Relaxed structures: amorphous P13As7Se80

A learned potential made each cell by melting and quenching, and DFT then relaxed it at 0 K.

A cell of the glass, with its volume free (7 As, 13 P and 80 Se atoms), relaxed in r2SCAN+rVV10:
100
Lattice="14.4724 0 0 0 14.4724 0 0 0 14.4724" pbc="T T T"
Se 3.672 8.577 0.332
Se 8.332 1.709 0.36
Se 2.94 2.637 0.454
Se 5.354 5.476 0.644
Se 8.433 11.986 0.594
P 12.867 0.252 0.756
Se 3.101 4.848 1.121
Se 5.415 13.685 1.116
P 10.237 2.575 1.251
Se 13.687 5.645 1.658
Se 11.328 8.931 1.651
Se 0.068 14.09 1.874
Se 0.321 7.71 2.091
Se 10.197 6.89 2.164
Se 7.994 7.68 2.222
Se 11.323 0.848 2.311
Se 4.959 9.169 2.276
P 6.965 12.405 2.303
Se 1.337 10.778 2.366
As 4.626 0.654 2.816
Se 13.518 10.977 2.798
Se 7.135 3.429 3.108
Se 9.476 3.676 3.121
P 12.992 8.735 3.172
Se 8.147 14.052 3.339
Se 13.437 4.314 3.573
Se 0.834 2.92 3.837
Se 2.637 14.139 3.82
Se 5.115 6.005 4.119
Se 3.943 8.158 4.101
Se 2.153 10.568 4.557
As 6.226 0.053 4.694
Se 6.691 2.399 5.147
P 3.424 12.457 5.099
Se 10.297 9.298 5.306
Se 8.317 6.261 5.451
Se 7.09 10.902 5.541
Se 2.043 3.884 5.625
Se 10.355 12.549 5.911
Se 11.854 6.127 6.033
Se 4.923 5.562 6.378
Se 14.467 8.73 6.426
P 9.131 10.741 6.597
As 9.987 7.441 6.798
Se 9.947 1.872 6.91
Se 2.11 12.582 6.974
P 6.938 6.304 7.24
Se 12.966 14.173 7.24
Se 3.776 1.314 7.251
As 1.499 2.2 7.264
Se 5.753 10.7 7.463
Se 8.334 0.252 7.56
Se 2 8.632 7.556
Se 13.246 7.002 7.676
Se 5.543 13.101 7.891
P 11.275 12.853 8.018
Se 11.859 1.56 8.231
Se 6.917 8.162 8.293
P 3.386 13.817 8.374
Se 5.941 3.177 8.631
Se 12.024 10.755 8.633
Se 7.663 4.846 8.807
Se 2.265 5.612 8.787
Se 1.237 3.488 9.279
As 7.526 1.522 9.433
Se 11.462 5.112 9.605
Se 1.36 9.763 9.589
Se 10.013 10.591 9.828
Se 3.258 10.983 10.148
Se 6.011 14.398 10.44
Se 0.047 0.843 10.57
Se 3.138 6.58 10.717
Se 0.182 12.952 10.701
Se 5.455 6.303 11.206
P 12.202 5.846 11.428
As 3.319 1.295 11.475
Se 8.745 3.252 11.595
Se 11.973 8.087 11.614
Se 12.732 1.755 11.804
Se 4.288 9.74 11.836
P 11.28 13.251 11.897
Se 14.383 5.292 11.998
Se 9.165 14.209 12
Se 10.535 11.083 12.095
Se 5.576 1.422 12.296
Se 0.728 7.436 12.582
Se 2.255 3.06 12.682
Se 5.675 4.719 12.905
P 0.879 13.21 12.901
Se 3.111 13.77 12.875
P 9.692 1.696 12.994
Se 9.132 5.077 13.067
Se 11.446 4.901 13.346
Se 1.067 10.968 13.438
Se 13.222 8.175 13.626
As 3.458 10.799 13.875
Se 13.609 1.989 13.98
Se 12.066 12.903 14.064
Se 7.005 10.326 14.165
Se 7.95 8.213 14.354

A cell of the glass, with its volume free (7 As, 13 P and 80 Se atoms), relaxed in r2SCAN+rVV10:
100
Lattice="14.3765 0 0 0 14.3765 0 0 0 14.3765" pbc="T T T"
Se 8.863 9.133 0.036
Se 3.943 7.992 0.198
Se 6.899 10.436 0.172
Se 2.867 0.556 0.656
Se 9.771 5.615 0.695
Se 12.824 7.143 1.04
P 1.583 5.486 1.185
Se 8.096 7.182 1.256
Se 3.807 6.042 1.527
Se 3.797 9.848 1.633
Se 9.987 1.938 1.695
Se 12.661 13.672 1.727
Se 9.172 12.885 1.816
Se 0.989 3.597 1.882
Se 6.591 3.154 2.103
Se 0.491 7.3 2.135
Se 6.023 13.477 2.064
Se 11.008 9.55 2.245
Se 4.182 3.083 2.283
Se 11.429 5.608 2.308
As 6.11 9.744 2.357
Se 3.626 13.589 2.368
P 10.682 0.091 2.468
Se 9.397 10.974 3.231
Se 14.038 0.932 3.318
Se 0.892 11.853 3.291
Se 6.087 11.809 3.676
Se 12.546 9.042 4.033
Se 7.599 5.958 4.052
Se 3.783 1.869 4.253
Se 3.443 7.993 4.438
Se 10.673 0.162 4.742
Se 8.35 0.774 4.677
P 0.988 10.03 4.655
As 8.569 8.068 4.776
As 14.346 13.54 4.817
P 12.311 11.006 5.14
Se 3.139 10.05 5.508
Se 10.389 3.555 5.573
Se 1.996 4.784 5.659
Se 6.481 8.836 5.785
Se 3.989 3.472 5.953
Se 2.112 13.936 5.982
Se 7.17 4.91 6.127
Se 7.374 13.758 6.263
Se 2.777 6.79 6.433
Se 10.007 7.151 6.488
Se 14.176 10.742 6.503
Se 12.494 3.459 6.589
Se 10.663 10.5 6.654
P 9.282 5.04 6.927
Se 1.324 1.388 7.239
Se 7.195 10.272 7.624
Se 12.399 14.248 7.681
Se 5.3 11.554 8.039
Se 6.63 0.734 8.057
P 11.917 9.198 8.115
P 11.793 2.052 8.272
P 0.036 0.245 8.706
Se 9.407 4.596 8.982
Se 6.293 7.31 8.958
Se 9.39 12.158 9.118
Se 1.952 4.898 9.182
P 4.061 10.063 9.318
Se 8.432 1.164 9.479
Se 12.82 5.663 9.497
Se 10.159 8.756 9.53
Se 13.679 2.245 9.594
Se 12.671 10.816 9.595
Se 2.306 11.43 9.707
Se 0.967 8.277 10.083
As 2.912 13.787 10.146
Se 4.306 2.562 10.199
P 0.475 6.103 10.445
As 6.454 5.517 10.574
As 7.119 8.846 10.607
P 10.608 10.768 10.568
P 9.004 13.678 10.719
Se 11.134 0.053 11.02
P 3.131 4.219 11.021
Se 5.062 9.986 11.364
Se 4.891 13.536 11.513
Se 11.788 6.211 11.577
Se 4.381 5.841 11.889
Se 1.2 14.261 11.852
Se 7.44 6.978 12.194
Se 0.988 8.941 12.393
Se 7.983 12.995 12.433
As 4.661 1.318 12.518
Se 10.143 3.19 12.506
Se 1.676 3.538 12.635
Se 13.075 11.834 12.721
Se 12.204 4.357 12.89
Se 13.227 9.453 13.08
Se 10.77 1.034 13.152
Se 6.948 1.533 13.193
Se 1.164 5.775 13.283
Se 1.772 13.15 13.791
Se 6.59 3.673 14.224
Se 11.317 12.272 14.178

A cell of the glass, with its volume free (7 As, 13 P and 80 Se atoms), relaxed in r2SCAN+rVV10:
100
Lattice="14.3024 0 0 0 14.3024 0 0 0 14.3024" pbc="T T T"
Se 7.386 8.891 0.135
Se 1.192 2.495 0.161
Se 7.442 0.168 0.358
Se 4.723 6.574 0.938
Se 8.837 5.869 1.068
P 13.112 8.563 1.11
Se 1.257 9.092 1.101
Se 4.161 12.945 1.053
As 8.924 3.441 1.542
Se 2.02 5.647 1.459
Se 7.54 12.321 1.454
Se 13.999 4.978 1.929
Se 9.385 9.24 2.293
Se 13.089 7.007 2.751
Se 13.423 1.18 2.859
Se 1.769 10.644 2.874
Se 9.885 0.418 3.038
P 14.273 13.327 2.961
Se 10.874 3.685 3.126
Se 3.954 9.88 3.239
Se 4.88 3.856 3.272
P 11.483 11.795 3.27
As 7.441 8.591 3.612
P 1.109 1.954 3.713
Se 1.956 14.074 3.798
Se 11.148 9.636 3.916
Se 7.92 6.201 4.122
As 6.806 1.009 4.287
Se 9.71 12.762 4.355
Se 5.61 5.715 4.495
P 10.325 2.062 4.592
Se 2.569 6.885 4.679
Se 13.149 12.338 4.737
Se 4.791 2.191 4.942
Se 8.17 2.841 5.027
Se 3.826 8.824 5.318
Se 14.123 8.992 5.615
Se 0.036 2.415 5.655
Se 8.097 9.566 5.714
Se 0.786 6.845 6.164
Se 6.961 13.919 6.266
Se 11.022 7.264 6.381
Se 2 11.408 6.526
Se 4.084 12.477 6.464
Se 1.723 3.63 6.795
P 12.297 9.068 6.944
Se 6.86 7.96 7.083
Se 10.427 4.173 7.183
P 12.254 5.582 7.346
Se 0.776 13.327 7.333
Se 9.802 0.592 7.814
As 7.508 1.372 7.859
Se 5.322 11.363 8.143
Se 13.034 12.479 8.14
Se 5.5 5.295 8.522
Se 2.923 8.019 8.776
Se 9.956 11.359 8.94
Se 1.714 2.613 8.954
Se 3.243 5.716 8.999
Se 13.188 8.35 8.956
Se 3.056 0.729 9.162
Se 12.814 1.89 9.196
Se 7.133 8.797 9.174
Se 9.659 3.864 9.385
P 11.984 6.463 9.39
P 10.714 1.783 9.503
Se 9.271 7.646 9.599
Se 6.739 0.287 9.911
Se 4.503 12.159 10.171
Se 4.952 1.689 10.353
Se 2.599 10.736 10.432
Se 12.942 13.126 10.406
Se 13.744 5.581 10.584
Se 6.342 4.777 10.685
P 3.853 8.832 10.713
P 10.517 10.762 10.854
Se 10.036 0.824 11.402
Se 12.694 11.044 11.496
Se 9.905 8.671 11.563
Se 12.593 4.14 12.035
Se 6.334 6.737 11.971
Se 7.43 11.789 12.126
As 9.172 2.984 12.315
Se 2.696 7.683 12.344
Se 1.94 13.9 12.427
Se 0.464 1.37 12.488
Se 3.767 4.239 12.666
Se 9.727 11.893 12.656
Se 9.61 5.942 13.161
P 4.42 6.321 13.156
Se 7.121 2.797 13.397
Se 13.255 7.504 13.428
Se 1.309 10.442 13.369
As 1.542 4.709 13.572
Se 0.545 12.604 13.934
As 11.867 5.464 13.983
Se 4.56 11.044 13.962
P 6.841 10.926 14.132
Se 5.042 0.4 14.196
Se 10.579 2.671 14.284

A cell of the glass, with its volume free (7 As, 13 P and 80 Se atoms), relaxed in r2SCAN+rVV10:
100
Lattice="14.4573 0 0 0 14.4573 0 0 0 14.4573" pbc="T T T"
Se 1.342 10.067 0.057
As 1.992 3.313 0.317
P 12.929 1.571 0.375
Se 13.805 12.867 0.609
Se 6.579 14.431 0.642
Se 9.194 6.062 1.211
P 8.946 3.736 1.282
Se 4.732 5.945 1.411
Se 12.683 8.485 1.356
Se 6.723 12.106 1.353
Se 6.767 3.377 1.686
Se 4.063 8.143 1.741
Se 13.793 2.671 2.212
Se 2.972 4.557 2.184
P 12.763 6.381 2.309
Se 10.317 10.98 2.547
P 9.808 13.284 2.55
Se 3.98 1.681 2.793
Se 3.136 12.489 2.891
P 7.703 8.774 3.213
Se 0.409 0.788 3.282
Se 11.816 14.071 3.267
Se 4.873 14.045 3.441
Se 9.154 6.642 3.498
Se 0.126 7.092 3.525
Se 0.549 10.732 3.818
Se 4.461 10.808 3.847
As 6.77 2.395 3.962
Se 11.483 7.14 4.04
As 2.175 2.024 4.42
Se 9.068 10.163 4.357
Se 8.545 13.544 4.444
Se 6.291 8.242 4.75
As 12.242 12.304 4.913
Se 0.913 5.39 4.974
Se 8.702 3.399 5.082
Se 5.292 3.919 5.139
Se 0.164 12.623 5.153
As 1.819 9.27 5.294
Se 12.876 2.663 5.674
P 9.989 0.32 5.783
Se 3.014 0.325 5.928
As 7.194 5.061 6.048
Se 3.572 10.765 6.041
Se 6.621 1.031 6.885
Se 11.481 13.439 6.92
Se 14.335 5.803 7.014
P 12.709 4.159 7.092
Se 10.722 5.295 7.192
Se 0.36 9.417 7.193
Se 1.292 0.518 7.533
P 8.659 0.235 7.567
Se 4.305 6.03 7.616
Se 9.137 8.139 7.572
Se 10.528 10.061 7.605
P 5.773 13.486 7.627
Se 6.968 8.949 7.812
Se 7.883 12.543 7.786
Se 1.331 2.797 8.067
Se 7.485 4.334 8.417
As 2.18 8.857 8.699
P 5.413 4.914 9.014
Se 9.635 1.161 9.168
Se 2.408 11.203 9.175
Se 12.643 3.62 9.301
Se 4.777 2.763 9.455
P 10.876 5.123 9.48
Se 10.209 10.892 9.817
Se 5.406 14.128 9.8
Se 11.95 7.1 9.873
Se 2.527 2.989 10.086
Se 7.038 8.988 10.258
Se 5.834 11.835 10.324
Se 1.688 6.035 10.536
Se 1.013 8.35 10.717
Se 12.964 12.924 10.762
Se 5.048 7.971 10.882
Se 5.564 5.689 11.139
Se 3.749 11.119 11.111
Se 12.054 10.71 11.201
Se 0.691 12.76 11.494
Se 0.128 5.029 11.937
Se 11.663 6.743 12.182
Se 3.478 0.818 12.5
Se 9.481 7.486 12.607
P 10.336 2.522 12.787
Se 14.412 1.403 13.068
Se 8.874 11.178 13.066
Se 7.877 0.072 13.192
Se 3.995 2.931 13.471
Se 8.63 3.868 13.471
P 0.563 13.73 13.587
Se 6.637 11.001 13.8
Se 13.987 8.682 13.855
Se 10.087 0.586 14.014
Se 12.033 3.523 14.016
Se 1.051 5.426 14.079
Se 3.306 8.908 14.074
Se 9.807 9.297 14.073
Se 2.804 13.754 14.137

A cell of the glass, with its volume free (7 As, 13 P and 80 Se atoms), relaxed in r2SCAN+rVV10:
100
Lattice="14.4017 0 0 0 14.4017 0 0 0 14.4017" pbc="T T T"
P 12.378 13.437 0.3
Se 10.047 7.962 0.356
Se 14.371 8.068 0.97
Se 6.469 9.427 0.994
Se 8.682 6.246 1.064
Se 9.074 11.878 1.073
Se 3.123 6.421 1.258
P 11.904 2.081 1.524
Se 10.452 13.755 1.53
Se 4.812 13.671 1.582
Se 5.695 3.531 1.85
Se 14.001 12.763 1.751
Se 6.643 7.33 1.926
Se 0.79 0.398 1.962
Se 9.804 2.79 2.135
P 0.997 6.279 2.092
Se 11.027 8.96 2.261
Se 6.939 14.378 2.377
Se 12.952 3.796 2.642
Se 3.452 8.335 2.744
Se 9.265 10.406 2.887
P 6.15 1.964 3.186
Se 1.796 3.497 3.571
As 10.848 4.298 3.742
P 1.84 7.177 3.966
Se 1.756 11.163 4.01
Se 5.59 11.575 4.168
P 0.141 8.575 4.314
Se 4.436 1.23 4.465
Se 5.033 4.98 4.556
Se 7.622 2.701 4.788
P 3.531 3.314 4.765
Se 13.214 6.741 5.033
Se 9.429 7.616 5.033
Se 3.731 10.322 5.016
Se 10.773 12.412 5.065
Se 13.927 14.231 5.093
Se 8.77 0.702 5.251
Se 0.179 12.054 5.619
Se 11.809 10.374 5.662
Se 11.614 3.143 5.782
Se 7.203 11.602 5.862
Se 7.998 6.403 6.346
Se 6.011 7.788 6.313
Se 1.286 0.731 6.378
As 0.739 3.077 6.415
Se 0.555 9.134 6.546
As 7.214 13.891 6.746
Se 4.602 6.03 6.77
Se 10.166 9.168 6.758
Se 3.109 3.194 7.021
Se 11.031 13.625 7.045
P 14.112 7.075 7.083
Se 10.343 4.202 7.468
Se 1.328 5.829 7.581
Se 6.752 2.56 7.887
As 9.188 2.161 8.244
Se 9.012 13.189 8.243
Se 2.856 10.877 8.506
Se 12.463 7.082 8.583
Se 14.152 3.164 8.77
Se 3.583 0.032 9.111
Se 14.31 12.674 9.24
Se 13.22 1.213 9.379
Se 9.002 7.084 9.36
Se 11.709 10.54 9.526
Se 0.916 10.41 9.68
Se 3.673 6.669 9.843
Se 4.121 12.335 9.887
Se 5.789 2.819 10.019
Se 7.253 5.725 10.037
Se 5.984 9.364 10.093
Se 1.995 3.092 10.264
As 13.767 6.087 10.439
P 5.551 7.179 10.639
Se 1.919 0.905 10.694
Se 9.244 2.563 10.65
P 12.639 12.256 10.672
Se 7.141 13.841 10.891
Se 9.919 10.111 11.038
P 7.285 1.511 11.129
Se 11.277 13.775 11.132
Se 11.863 4.789 11.219
Se 10.186 7.803 11.305
Se 13.586 8.018 11.875
Se 6.98 10.128 12.055
Se 13.806 11.443 12.496
Se 5.794 6.991 12.915
Se 4.647 1.652 13.207
Se 3.422 9.928 13.198
Se 6.916 2.26 13.261
As 1.003 7.279 13.33
Se 0.506 4.874 13.362
P 5.348 9.171 13.385
As 12.499 4.911 13.569
Se 2.745 13.215 13.609
Se 12.273 2.493 13.721
P 4.944 13.839 13.71
Se 11.962 11.342 13.922
Se 1.437 0.729 14.123

A cell of the glass, with its volume free (7 As, 13 P and 80 Se atoms), relaxed in r2SCAN+rVV10:
100
Lattice="14.3906 0 0 0 14.3906 0 0 0 14.3906" pbc="T T T"
Se 5.331 10.245 0.315
Se 3.091 5.593 0.876
Se 3.429 1.184 0.983
Se 6.237 3.718 0.999
Se 4.347 13.369 1.073
Se 13.85 2.084 1.283
As 9.534 7.926 1.352
P 3.722 9.009 1.375
Se 8.442 3.111 1.469
Se 4.735 6.99 1.81
Se 13.152 8.67 1.824
Se 13.797 13.337 2.243
Se 4.895 2.382 2.449
Se 10.684 6.061 2.391
Se 11.577 10.358 2.394
Se 10.51 0.804 2.481
Se 2.047 4.35 2.555
P 12.603 0.847 2.737
Se 7.73 8.264 2.932
Se 2.759 9.888 3.008
Se 7.498 13.391 2.956
Se 9.079 4.573 3.225
Se 0.24 5.659 3.274
P 8.364 10.396 3.364
Se 6.303 11.366 3.376
Se 12.909 11.734 3.734
Se 2.195 1.197 4.194
Se 6.714 0.519 4.52
Se 13.168 1.655 4.787
As 1.542 6.939 4.855
Se 4.124 4.838 5.067
Se 9.119 10.488 5.549
As 10.917 1.847 5.701
Se 13.914 8.013 5.672
Se 5.841 8.667 5.688
Se 3.788 12.755 5.667
Se 10.318 13.826 5.727
Se 9.049 6.956 5.938
P 2.086 14.349 5.857
Se 6.2 5.403 6.068
P 12.513 6.243 6.134
Se 7.381 3.326 6.202
Se 0.136 13.218 6.195
P 7.831 8.835 6.381
Se 2.233 5.23 6.477
Se 7.285 13.752 6.578
Se 11.006 7.601 7.181
P 5.134 13.607 7.234
Se 0.927 11.288 7.304
Se 4.528 1.382 7.515
Se 13.913 3.197 7.549
Se 11.31 12.806 7.592
Se 2.317 0.782 7.994
Se 11.76 2.257 7.957
Se 13.486 5.451 8.062
As 7.355 3.291 8.64
Se 7.586 9.212 8.594
Se 8.857 5.175 8.781
Se 1.234 8.255 8.783
Se 8.93 1.439 8.903
Se 4.814 12.43 9.084
Se 9.675 12.351 9.251
Se 4.439 5.593 9.399
Se 9.664 9.997 9.363
Se 0.797 11.816 9.584
P 13.155 10.836 9.71
Se 13.65 8.558 9.982
Se 3.019 8.8 10.264
As 6.315 13.934 10.428
As 4.555 2.584 10.948
P 6.201 5.829 10.883
Se 14.381 4.096 10.991
P 9.194 5.223 11.038
P 3.079 6.603 11
Se 10.437 7.117 11.225
Se 11.37 0.295 11.336
As 9.483 1.778 11.267
Se 10.901 3.737 11.274
Se 6.581 3.693 11.733
Se 7.087 11.992 11.669
Se 12.491 11.379 11.809
Se 1.209 2.225 11.975
Se 4.979 0.487 12.139
Se 3.294 11.884 12.248
Se 8.708 8.315 12.355
Se 4.809 6.66 12.515
Se 3.093 3.412 12.645
Se 0.218 5.68 12.626
P 4.166 9.865 12.705
Se 14.221 10.623 13.206
Se 11.036 0.088 13.671
Se 7.605 12.876 13.801
Se 13.134 8.614 13.892
Se 2.49 8.703 13.863
Se 1.272 14.105 13.872
Se 9.888 12.456 14.023
Se 8.151 6.858 14.079
Se 12.288 3.122 14.198
Se 12.795 5.366 14.285
P 2.534 12.398 14.381
